Relaxed structures from a DFT study of these cases:
- Al on In's site with added H near the interface of amorphous Al2O3 on amorphous In3GaZn2O8
- Al on In's site near the interface of amorphous Al2O3 on amorphous In3GaZn2O8

They can include metastable forms and reference structures, such as a clean host or a free molecule. Learned potentials proposed many of the starting structures, and made any amorphous part.

A periodic cell (Al53Ga10HIn29O158Zn20, charge +3), relaxed in r2SCAN:
271
Lattice="11 0 0 0 11 0 0 0 26.1985" pbc="T T T"
O 0.337 10.13 0.219
In 8.281 3.514 0.323
O 7.517 9.465 0.268
In 2.531 3.786 0.6
O 5.558 7.13 0.601
Zn 6.859 0.209 0.828
Zn 3.545 0.398 0.773
O 9.249 5.19 0.994
Ga 5.729 5.25 1.041
In 3.493 7.478 1.1
In 9.386 9.164 1.099
O 5.971 3.208 1.161
O 1.348 7.786 1.192
O 3.849 5.232 1.426
In 0.093 6.097 1.411
Zn 0.035 2.545 1.573
O 9.176 2.276 1.719
O 3.273 9.723 1.733
O 3.293 2.092 1.932
Zn 1.336 9.753 1.951
O 1.036 4.059 2.288
O 9.418 7.538 2.443
O 5.819 0.153 2.483
O 0.854 0.883 2.523
O 8.83 10.568 2.591
Zn 8.449 5.762 2.661
In 5.321 2.174 2.804
O 6.52 5.641 2.77
O 3.964 7.312 3.18
Ga 10.331 0.205 3.426
Zn 4.09 5.221 3.401
Ga 2.315 1.593 3.46
Zn 8.851 2.806 3.511
In 4.296 9.526 3.544
O 0.224 9.533 3.636
O 0.56 6.598 3.662
O 7.158 2.021 3.968
O 9.422 4.572 4.026
Ga 10.181 7.82 4.135
In 7.268 10.746 4.143
O 6.156 8.98 4.206
O 3.47 0.392 4.31
O 4.679 3.566 4.252
In 0.629 4.515 4.315
Zn 2.32 7.188 4.271
In 6.398 6.948 4.517
O 10.032 1.558 4.598
O 2.65 5.353 4.841
O 1.746 2.622 4.898
O 8.524 7.198 5.062
O 2.946 8.773 5.246
Zn 1.188 9.587 5.345
In 6.32 2.941 5.63
O 6.833 5.052 5.7
O 8.761 10.223 5.666
O 10.832 8.219 5.935
Zn 4.294 0.496 6.038
O 6.299 0.513 5.981
In 8.95 5.112 6.038
In 3.16 3.855 6.091
O 0.093 4.896 6.334
O 5.244 7.117 6.309
In 9.175 1.117 6.444
Zn 1.167 1.639 6.521
O 4.533 2.367 6.619
O 8.111 3.025 6.81
In 8.829 8.466 6.863
O 1.266 10.718 6.881
Zn 0.403 6.65 7.01
In 3.838 8.309 7.13
Zn 5.824 5.596 7.265
O 10.616 2.008 7.562
O 9.397 6.533 7.668
O 4.344 10.337 7.731
O 2.159 2.873 7.768
O 1.77 7.82 7.919
In 6.478 10.79 7.943
O 4.186 4.743 7.96
O 7.189 8.827 8.168
Ga 0.926 9.527 8.197
O 8.386 0.584 8.386
In 4.077 2.542 8.649
In 7.926 2.702 8.873
O 6.93 5.1 8.883
O 10.201 9.268 8.876
O 6.005 1.721 8.985
In 0.445 3.128 9.062
Zn 8.876 5.682 9.284
O 4.267 7.959 9.301
O 9.502 3.908 9.716
In 4.165 5.365 9.913
Zn 2.228 7.705 9.913
O 1.851 9.742 9.851
In 3.984 10.156 9.903
O 6.255 5.834 9.99
In 6.478 8.072 9.991
In 9.356 0.102 10.142
O 3.258 1.171 10.056
O 10.878 1.478 10.392
O 1.938 3.987 10.388
Ga 10.128 8.132 10.396
O 8.516 7.221 10.469
O 0.532 6.984 10.642
O 6.01 10.109 10.579
Zn 1.445 0.457 10.682
O 4.586 3.415 10.666
O 8.005 1.705 10.878
Zn 6.009 1.85 10.965
Ga 2.99 2.667 11.415
O 3.209 6.53 11.367
O 9.925 9.61 11.559
In 9.293 2.962 11.872
In 1.337 5.437 11.893
Zn 7.777 6.387 12.143
O 3.804 9.353 12.073
O 5.985 7.48 12.155
O 2.071 1.346 12.321
O 10.934 3.984 12.438
Al 4.249 7.593 12.412
H 3.998 4.381 12.451
O 7.936 4.538 12.524
O 5.27 1.299 12.632
Zn 5.565 10.375 12.564
O 3.15 4.083 12.824
O 10.026 1.438 13.32
Ga 9.922 9.054 13.335
O 8.591 7.735 13.372
Ga 0.838 1.419 13.65
O 0.614 8.333 13.695
In 2.459 9.432 13.693
O 0.975 5.636 14.018
O 3.556 7.514 13.988
Ga 5.849 2.117 14.147
O 5.642 3.953 14.165
Al 7.524 4.236 14.219
Al 10.989 4.194 14.187
O 7.665 2.427 14.397
O 6.213 10.185 14.441
Zn 3.791 4.348 14.625
In 7.039 8.263 14.581
O 1.319 10.915 14.575
O 1.014 2.881 14.742
O 9.415 4.518 14.902
Al 0.711 7.073 14.95
O 9.446 9.97 14.856
In 9.105 1.099 15.21
O 7.264 5.739 15.292
O 3.044 9.343 15.713
O 5.194 1.488 15.805
O 10.145 7.232 15.794
Al 8.959 5.909 15.942
Al 3.623 7.599 15.879
O 5.584 7.624 15.949
O 4.011 5.749 15.985
Al 6.066 10.931 16.096
O 1.893 6.876 16.198
O 3.022 3.499 16.309
Al 9.729 8.949 16.315
Al 1.807 10.48 16.307
Al 5.751 5.8 16.411
Al 1.206 2.619 16.547
O 8.033 8.452 16.581
O 7.706 0.365 16.669
O 10.367 2.062 16.653
Al 2.31 5.188 16.746
O 2.04 1.112 16.871
O 0.268 9.668 16.945
Al 4.546 2.764 16.953
O 0.618 4.317 16.982
O 5.751 4.094 17.158
O 5.463 9.805 17.314
Al 9.742 3.516 17.463
O 8.843 5.075 17.475
Al 6.516 8.248 17.495
O 8.016 2.796 17.835
O 3.833 7.734 17.864
O 6.599 6.36 17.952
Al 7.246 4.372 18.124
O 2.567 10.214 18.194
Al 7.843 1.121 18.296
O 4.189 1.95 18.436
Al 4.085 9.391 18.351
O 2.501 5.295 18.48
Al 2.497 1.085 18.728
Al 0.807 9.581 18.695
O 1.384 2.566 18.753
Al 2.704 6.955 18.982
O 6.429 0.527 19.175
O 10.153 3.46 19.23
Al 1.097 4.355 19.166
O 1.299 7.961 19.176
O 6.798 8.524 19.233
O 9.295 0.812 19.296
O 10.126 9.063 19.29
O 0.783 0.2 19.541
Al 10.843 1.811 19.538
O 10.991 5.712 19.489
Al 7.181 6.787 19.688
O 7.48 4.702 19.866
Al 10.634 7.411 19.94
Al 5.035 1.488 19.969
Al 9.392 5.019 20.041
O 8.886 6.789 20.045
O 4.507 9.345 20.136
Al 6.348 9.957 20.324
Al 9.434 10.322 20.276
O 3.317 0.844 20.404
O 3.423 6.766 20.566
O 5.865 2.81 20.936
O 1.831 4.286 20.905
O 5.904 6.368 20.856
O 7.938 10.197 21.099
O 0.41 1.901 21.261
Al 6.075 4.619 21.315
Al 4.808 7.742 21.319
O 5.524 0.335 21.414
Al 0.92 0.188 21.475
O 2.021 9.807 21.541
Al 3.745 10.431 21.517
O 9.755 4.656 21.736
Al 2.928 5.482 21.657
O 0.118 7.408 21.65
O 10.376 10.406 21.742
O 6.159 8.755 21.958
Al 1.353 3.074 22.104
O 4.34 4.55 22.203
Al 6.42 1.671 22.273
Al 1.668 8.153 22.409
Al 0.125 5.759 22.586
O 3.611 8.323 22.575
O 8.107 2.159 22.68
Al 7.543 9.511 22.68
O 7.135 4.784 22.811
O 1.907 6.323 22.809
Al 8.693 3.884 22.919
O 2.75 2.382 22.983
O 0.673 4.066 23.324
O 3.927 10.893 23.333
O 0.967 0.421 23.435
Al 10.442 10.001 23.449
Al 4.109 3.377 23.515
O 8.979 8.871 23.497
O 7.009 0.009 23.629
O 5.55 2.349 23.687
Al 2.6 0.859 23.894
O 0.726 8.806 23.883
O 10.081 5.935 23.999
O 5.005 6.447 24.013
Al 8.354 1.27 24.245
Al 6.535 5.734 24.215
Al 4.112 7.894 24.204
Al 5.356 10.772 24.383
Al 9.28 7.376 24.489
O 9.781 0.298 24.584
O 9.264 3.457 24.562
O 7.561 7.073 24.838
O 5.362 9.067 24.822
Al 10.955 4.08 24.918
O 3.985 3.396 25.293
Al 0.452 0.708 25.377
O 2.796 8.052 25.354
O 2.276 0.734 25.578
Al 5.656 2.593 25.602
O 6.548 4.574 25.557
Al 1.004 8.449 25.649
O 7.412 1.759 25.668
O 0.357 2.461 25.821
Al 6.538 8.178 25.815
O 5.141 0.755 25.854
O 10.242 7.827 25.891
O 1.023 5.042 25.98

A periodic cell (Al53Ga10HIn29O158Zn20, charge +2, net moment 1 μB), relaxed in r2SCAN:
271
Lattice="11 0 0 0 11 0 0 0 26.1985" pbc="T T T"
O 7.538 9.475 0.248
O 0.335 10.067 0.215
In 8.255 3.519 0.402
In 2.555 3.74 0.659
O 5.551 7.153 0.656
Zn 3.604 0.343 0.775
Zn 6.952 0.25 0.797
O 9.221 5.179 1.046
Ga 5.725 5.256 1.071
In 3.47 7.448 1.116
In 9.403 9.125 1.055
O 5.971 3.191 1.178
O 1.32 7.734 1.176
In 0.081 6.037 1.405
O 3.847 5.212 1.451
Zn 0.056 2.408 1.639
O 9.186 2.244 1.732
O 3.262 9.686 1.749
O 3.288 2.033 1.937
Zn 1.326 9.717 1.964
O 1.044 3.958 2.301
O 5.865 0.129 2.42
O 9.412 7.513 2.392
O 8.848 10.554 2.536
O 0.862 0.785 2.617
Zn 8.446 5.743 2.732
In 5.316 2.13 2.819
O 6.514 5.615 2.789
O 3.913 7.265 3.193
Zn 4.057 5.18 3.448
Ga 10.3 0.089 3.526
Ga 2.345 1.542 3.498
Zn 8.855 2.733 3.536
O 0.531 6.497 3.617
O 0.211 9.43 3.624
In 4.229 9.464 3.583
O 7.143 1.987 3.987
O 9.418 4.499 4.054
Ga 10.166 7.741 4.084
In 7.243 10.681 4.066
O 3.638 0.431 4.29
O 4.673 3.53 4.257
In 0.613 4.433 4.332
Zn 2.272 7.119 4.29
O 6.085 8.962 4.285
In 6.342 6.896 4.532
O 10.035 1.503 4.656
O 1.748 2.558 4.931
O 2.587 5.276 4.862
O 8.489 7.092 4.969
O 2.826 8.777 5.191
Zn 1.064 9.517 5.401
O 8.864 10.097 5.423
In 6.303 2.94 5.657
O 6.807 5.021 5.774
O 10.798 8.058 5.886
Zn 4.412 0.505 6.052
O 6.529 0.554 6.085
In 8.924 5.038 6.065
O 4.923 6.873 6.086
In 3.123 3.851 6.201
In 8.939 0.965 6.358
O 0.082 4.786 6.381
Zn 1.055 1.609 6.514
O 4.529 2.359 6.664
O 8.15 2.989 6.801
In 8.836 8.378 6.757
O 0.928 10.708 6.879
In 3.786 8.255 7.041
Zn 0.355 6.554 7.087
Zn 5.703 5.605 7.288
O 10.425 2.121 7.496
O 4.328 10.268 7.562
O 9.341 6.438 7.668
O 2.065 2.765 7.775
O 7.103 8.703 7.796
O 1.704 7.793 7.868
O 4.124 4.682 8.11
In 6.447 10.707 8.065
Ga 0.857 9.485 8.237
O 8.443 0.447 8.372
In 4.048 2.572 8.729
In 8.031 2.527 8.87
O 10.127 9.162 8.867
O 6.069 1.775 8.975
O 6.574 5.732 8.999
In 0.408 3.21 9.097
O 4.275 7.893 9.11
Zn 8.562 5.616 9.248
In 6.506 7.874 9.632
O 9.399 3.9 9.685
O 1.836 9.7 9.796
In 3.994 9.999 9.813
Zn 2.246 7.582 9.854
O 3.474 1.017 9.983
O 10.992 1.301 10.001
In 4.654 5.395 10.113
O 6.09 9.962 10.129
In 9.399 0.002 10.188
O 1.879 3.902 10.386
Ga 10.097 8.018 10.376
Zn 1.653 0.56 10.519
O 8.456 7.19 10.468
O 0.499 6.892 10.578
O 4.63 3.367 10.731
O 8.067 1.598 10.899
Zn 5.958 1.723 10.935
O 3.188 6.56 11.267
O 5.777 6.699 11.388
Ga 3.019 2.925 11.613
O 9.934 9.504 11.561
In 1.37 5.404 11.852
O 3.665 9.285 11.913
In 9.129 2.955 12.04
O 2.105 1.424 12.216
Zn 7.678 6.464 12.18
Al 4.465 7.611 12.264
O 10.832 3.992 12.422
O 7.858 4.58 12.584
O 5.353 1.188 12.656
Zn 5.514 10.333 12.789
O 2.898 4.228 12.89
O 5.796 8.523 13.065
O 10.068 1.344 13.251
Ga 9.898 8.981 13.334
O 8.576 7.677 13.468
In 2.41 9.449 13.533
Ga 0.879 1.466 13.561
O 0.615 8.359 13.746
H 2.923 6.57 13.758
O 3.524 7.324 13.849
O 0.897 5.716 14.008
Ga 5.987 1.897 14.235
Al 10.983 4.236 14.158
O 7.795 2.401 14.332
O 5.685 3.752 14.277
Al 7.47 4.212 14.27
Zn 3.876 4.306 14.46
O 1.409 10.972 14.503
O 0.962 2.887 14.718
In 7.081 8.569 14.657
O 6.475 10.62 14.681
O 9.451 9.941 14.857
O 9.438 4.517 14.973
Al 0.672 7.105 15.004
In 9.181 1.065 15.211
O 7.246 5.683 15.352
O 3.074 9.303 15.555
O 4.052 5.762 15.917
Al 8.94 5.939 15.941
O 10.141 7.264 15.872
Al 3.674 7.618 15.936
O 5.304 1.565 15.979
O 5.601 7.678 15.994
O 1.941 6.887 16.165
Al 1.885 10.499 16.221
O 3.042 3.516 16.271
Al 6.213 0.078 16.363
Al 5.767 5.85 16.428
Al 9.749 8.987 16.36
Al 1.237 2.635 16.5
O 8.049 8.522 16.642
O 10.404 2.076 16.67
Al 2.371 5.184 16.695
O 7.901 0.402 16.832
O 2.075 1.128 16.835
O 0.333 9.7 16.892
Al 4.572 2.862 16.977
O 0.659 4.335 16.974
O 5.746 4.186 17.249
Al 9.791 3.582 17.406
O 5.498 9.84 17.393
O 8.891 5.154 17.516
Al 6.536 8.271 17.532
O 8.056 2.888 17.843
O 3.834 7.767 17.871
O 6.633 6.417 17.983
Al 7.277 4.457 18.139
O 2.62 10.242 18.133
Al 7.94 1.24 18.384
O 2.542 5.317 18.442
Al 4.11 9.412 18.389
O 4.205 2.035 18.46
Al 0.85 9.633 18.641
Al 2.545 1.128 18.693
O 1.439 2.592 18.748
Al 2.702 6.968 18.976
Al 1.116 4.384 19.112
O 6.472 0.617 19.164
O 10.227 3.512 19.184
O 1.33 8.022 19.159
O 10.15 9.119 19.229
O 6.813 8.56 19.275
O 9.356 0.897 19.386
O 0.044 5.776 19.441
O 0.838 0.224 19.519
Al 10.91 1.861 19.53
Al 7.214 6.825 19.722
O 7.513 4.77 19.885
Al 10.666 7.464 19.909
Al 5.072 1.57 19.976
Al 9.441 5.063 19.973
O 8.93 6.839 20.039
O 4.524 9.38 20.159
Al 6.376 10.017 20.322
Al 9.472 10.354 20.266
O 3.348 0.887 20.388
O 3.425 6.796 20.563
O 1.838 4.32 20.901
O 5.925 6.416 20.891
O 5.906 2.865 20.969
O 7.972 10.235 21.088
O 0.462 1.911 21.256
Al 6.12 4.661 21.344
Al 4.819 7.786 21.327
O 5.563 0.399 21.393
Al 0.968 0.198 21.454
O 2.084 9.832 21.548
Al 3.791 10.511 21.497
O 9.838 4.649 21.643
O 0.147 7.45 21.623
Al 2.933 5.512 21.661
O 10.429 10.4 21.72
O 6.155 8.822 21.983
Al 1.366 3.106 22.1
O 4.351 4.595 22.223
Al 6.491 1.714 22.316
Al 1.692 8.169 22.402
Al 0.097 5.774 22.541
O 3.611 8.271 22.605
O 8.157 2.301 22.698
Al 7.547 9.593 22.68
O 7.171 4.866 22.845
O 1.869 6.312 22.817
O 2.757 2.42 23.011
Al 8.809 4.103 22.988
O 0.629 4.051 23.345
O 3.972 10.922 23.305
O 1.004 0.429 23.429
Al 10.445 10.008 23.426
Al 4.124 3.419 23.534
O 8.97 8.907 23.482
O 7.016 0.096 23.589
O 5.572 2.411 23.701
O 9.797 5.892 23.777
Al 2.638 0.865 23.888
O 0.734 8.816 23.87
O 4.976 6.424 24.116
Al 4.112 7.894 24.235
Al 8.515 1.493 24.265
Al 6.527 5.755 24.258
Al 9.217 7.382 24.43
Al 5.394 10.792 24.368
O 9.818 0.323 24.568
O 9.327 3.361 24.615
O 5.349 9.089 24.84
O 7.524 7.112 24.864
Al 0.057 3.84 24.975
O 3.983 3.392 25.318
Al 0.513 0.605 25.365
O 2.785 8.031 25.367
O 2.33 0.612 25.564
Al 5.666 2.592 25.608
O 6.567 4.594 25.597
Al 0.997 8.405 25.632
O 7.445 1.788 25.669
O 5.169 0.767 25.84
O 10.246 7.755 25.809
Al 6.513 8.202 25.849
O 0.443 2.324 25.88
O 0.995 4.946 25.986

A periodic cell (Al53Ga10HIn29O158Zn20, charge +2, net moment 1 μB), relaxed in r2SCAN:
271
Lattice="11 0 0 0 11 0 0 0 26.1985" pbc="T T T"
O 0.334 10.065 0.214
O 7.535 9.468 0.252
In 8.262 3.509 0.388
In 2.552 3.728 0.663
O 5.553 7.145 0.665
Zn 6.939 0.243 0.788
Zn 3.6 0.333 0.77
O 9.218 5.168 1.048
Ga 5.724 5.246 1.073
In 3.47 7.439 1.115
In 9.404 9.127 1.052
O 5.965 3.182 1.178
O 1.322 7.733 1.177
In 0.073 6.042 1.391
O 3.845 5.202 1.454
Zn 0.056 2.382 1.636
O 9.183 2.23 1.721
O 3.265 9.677 1.748
O 3.29 2.016 1.942
Zn 1.329 9.718 1.962
O 1.052 3.921 2.305
O 5.866 0.116 2.42
O 9.419 7.504 2.381
O 8.856 10.544 2.543
O 0.863 0.766 2.628
Zn 8.446 5.735 2.73
In 5.316 2.117 2.816
O 6.514 5.602 2.794
O 3.919 7.256 3.193
Zn 4.06 5.166 3.45
Ga 10.301 0.07 3.547
Ga 2.346 1.53 3.504
Zn 8.857 2.723 3.521
O 0.54 6.476 3.604
O 0.22 9.413 3.628
In 4.236 9.456 3.579
O 7.148 1.977 3.983
O 9.422 4.486 4.049
Ga 10.182 7.724 4.068
In 7.247 10.672 4.059
O 3.639 0.417 4.297
O 4.674 3.515 4.261
In 0.618 4.412 4.325
Zn 2.277 7.103 4.282
O 6.09 8.953 4.292
In 6.345 6.888 4.531
O 10.045 1.507 4.654
O 1.755 2.54 4.945
O 2.59 5.261 4.865
O 8.501 7.078 4.953
O 2.832 8.76 5.188
Zn 1.073 9.505 5.404
O 8.89 10.103 5.407
In 6.305 2.929 5.65
O 6.814 5.011 5.771
O 10.812 8.037 5.876
Zn 4.418 0.493 6.057
O 6.536 0.541 6.079
In 8.929 5.024 6.056
O 4.928 6.851 6.087
In 3.123 3.834 6.206
In 8.947 0.972 6.349
O 0.086 4.768 6.375
Zn 1.067 1.595 6.535
O 4.538 2.348 6.673
In 8.856 8.368 6.723
O 8.146 2.98 6.804
O 0.953 10.691 6.889
In 3.791 8.239 7.03
Zn 0.362 6.535 7.079
Zn 5.698 5.568 7.281
O 10.438 2.113 7.518
O 4.341 10.245 7.566
O 9.345 6.427 7.661
O 7.107 8.676 7.724
O 2.078 2.749 7.796
O 1.707 7.777 7.868
In 6.465 10.681 8.046
O 4.123 4.672 8.116
Ga 0.879 9.478 8.251
O 8.454 0.433 8.357
In 4.058 2.556 8.739
In 8.028 2.508 8.868
O 10.147 9.156 8.872
O 6.073 1.746 8.991
O 6.576 5.693 9.004
In 0.427 3.2 9.129
O 4.291 7.852 9.095
Zn 8.583 5.589 9.234
In 6.507 7.816 9.537
O 9.398 3.874 9.691
Zn 2.22 7.555 9.836
O 1.873 9.669 9.812
In 4.038 9.966 9.823
O 3.515 0.983 9.995
O 0.022 1.27 9.995
In 4.63 5.406 10.118
O 6.147 9.884 10.086
In 9.413 10.986 10.168
O 1.887 3.937 10.399
O 8.448 7.18 10.447
Ga 10.097 8.007 10.376
Zn 1.689 0.533 10.533
O 0.485 6.872 10.591
O 4.625 3.375 10.728
O 8.067 1.566 10.895
Zn 5.952 1.722 10.951
O 3.175 6.602 11.268
O 5.768 6.701 11.423
Ga 3.014 2.939 11.625
O 9.919 9.495 11.555
In 1.387 5.433 11.915
In 9.146 2.916 12.022
O 3.772 9.371 11.976
Zn 7.726 6.388 12.137
O 2.095 1.441 12.208
H 6.672 8.661 12.16
Al 4.419 7.591 12.296
O 10.845 3.941 12.41
O 7.899 4.551 12.577
O 5.304 1.306 12.693
O 2.898 4.238 12.89
O 6.021 8.638 12.871
Zn 5.262 10.451 12.993
O 10.057 1.318 13.271
Ga 9.901 8.986 13.331
O 8.543 7.701 13.411
Ga 0.884 1.427 13.57
In 2.437 9.319 13.604
O 0.592 8.327 13.732
O 3.676 7.495 13.897
O 0.816 5.679 14.003
Al 10.957 4.184 14.149
Ga 5.913 2.092 14.231
O 7.754 2.42 14.344
O 5.714 3.926 14.267
Al 7.538 4.254 14.288
Zn 3.944 4.666 14.328
O 1.414 10.921 14.48
O 0.94 2.851 14.724
In 7.161 8.58 14.724
O 6.287 10.495 14.708
O 9.394 9.918 14.86
O 9.415 4.491 14.976
Al 0.682 7.071 14.984
In 9.165 1.089 15.221
O 7.294 5.735 15.366
O 3.087 9.341 15.635
Al 3.701 7.625 15.811
O 5.261 1.62 15.933
O 4.089 5.786 15.93
O 10.147 7.262 15.864
Al 8.976 5.925 15.977
O 5.653 7.706 15.98
O 1.956 6.882 16.132
Al 1.874 10.512 16.224
Al 6.124 0.106 16.346
O 3.002 3.546 16.295
Al 5.803 5.875 16.439
Al 9.768 8.98 16.378
Al 1.253 2.654 16.504
O 10.395 2.064 16.682
Al 2.371 5.199 16.689
O 8.078 8.546 16.708
O 7.823 0.433 16.778
O 2.075 1.135 16.83
O 0.327 9.716 16.898
Al 4.534 2.911 16.964
O 0.624 4.338 16.985
O 5.756 4.199 17.241
Al 9.797 3.57 17.43
O 5.489 9.864 17.42
O 8.896 5.144 17.542
Al 6.533 8.297 17.554
O 8.055 2.884 17.849
O 3.86 7.758 17.86
O 6.641 6.432 17.994
Al 7.275 4.448 18.153
O 2.608 10.258 18.162
Al 7.924 1.229 18.36
O 4.211 2.043 18.441
O 2.53 5.324 18.438
Al 4.09 9.404 18.378
Al 2.549 1.136 18.688
O 1.431 2.589 18.749
Al 0.854 9.635 18.651
Al 2.72 6.974 18.959
Al 1.114 4.385 19.112
O 1.335 8.017 19.149
O 6.47 0.623 19.169
O 10.219 3.502 19.205
O 10.153 9.111 19.231
O 6.813 8.569 19.294
O 9.345 0.88 19.357
O 0.037 5.771 19.447
O 0.821 0.221 19.534
Al 10.902 1.852 19.532
Al 7.215 6.833 19.73
O 7.508 4.771 19.894
Al 10.67 7.46 19.909
Al 5.071 1.58 19.965
Al 9.437 5.062 19.982
O 8.93 6.839 20.05
O 4.517 9.386 20.159
Al 6.367 10.028 20.325
Al 9.467 10.348 20.26
O 3.35 0.903 20.381
O 3.426 6.797 20.557
O 1.839 4.317 20.898
O 5.926 6.424 20.899
O 5.897 2.876 20.963
O 7.967 10.238 21.09
O 0.452 1.91 21.262
Al 6.115 4.67 21.347
Al 4.812 7.795 21.32
O 5.559 0.409 21.394
Al 0.955 0.197 21.46
Al 3.787 10.524 21.487
O 0.15 7.451 21.624
O 2.084 9.839 21.551
O 9.834 4.647 21.651
Al 2.93 5.515 21.655
O 10.419 10.395 21.722
O 6.143 8.832 21.992
Al 1.365 3.104 22.097
O 4.347 4.599 22.227
Al 6.48 1.729 22.305
Al 1.694 8.167 22.402
Al 0.097 5.772 22.544
O 3.605 8.26 22.607
O 8.149 2.293 22.696
Al 7.546 9.589 22.677
O 7.169 4.861 22.849
O 1.868 6.308 22.816
O 2.755 2.416 23.008
Al 8.803 4.088 22.988
O 0.634 4.048 23.346
O 3.971 10.918 23.3
O 0.998 0.427 23.432
Al 10.438 9.996 23.425
Al 4.117 3.42 23.534
O 8.964 8.897 23.482
O 7.022 0.089 23.599
O 5.568 2.412 23.699
O 9.806 5.891 23.787
Al 2.636 0.861 23.885
O 0.733 8.814 23.871
O 4.974 6.416 24.134
Al 4.11 7.886 24.235
Al 8.488 1.457 24.255
Al 6.527 5.748 24.263
Al 9.216 7.376 24.433
Al 5.392 10.783 24.363
O 9.81 0.309 24.567
O 9.325 3.359 24.612
O 5.346 9.082 24.843
O 7.525 7.103 24.871
Al 0.054 3.835 24.973
O 3.978 3.385 25.32
Al 0.508 0.6 25.355
O 2.785 8.027 25.369
O 2.328 0.606 25.561
Al 5.661 2.589 25.606
O 6.566 4.584 25.6
Al 0.998 8.404 25.631
O 7.438 1.78 25.666
O 5.165 0.76 25.836
O 10.247 7.752 25.812
O 0.44 2.318 25.877
Al 6.51 8.194 25.852
O 0.992 4.938 25.992
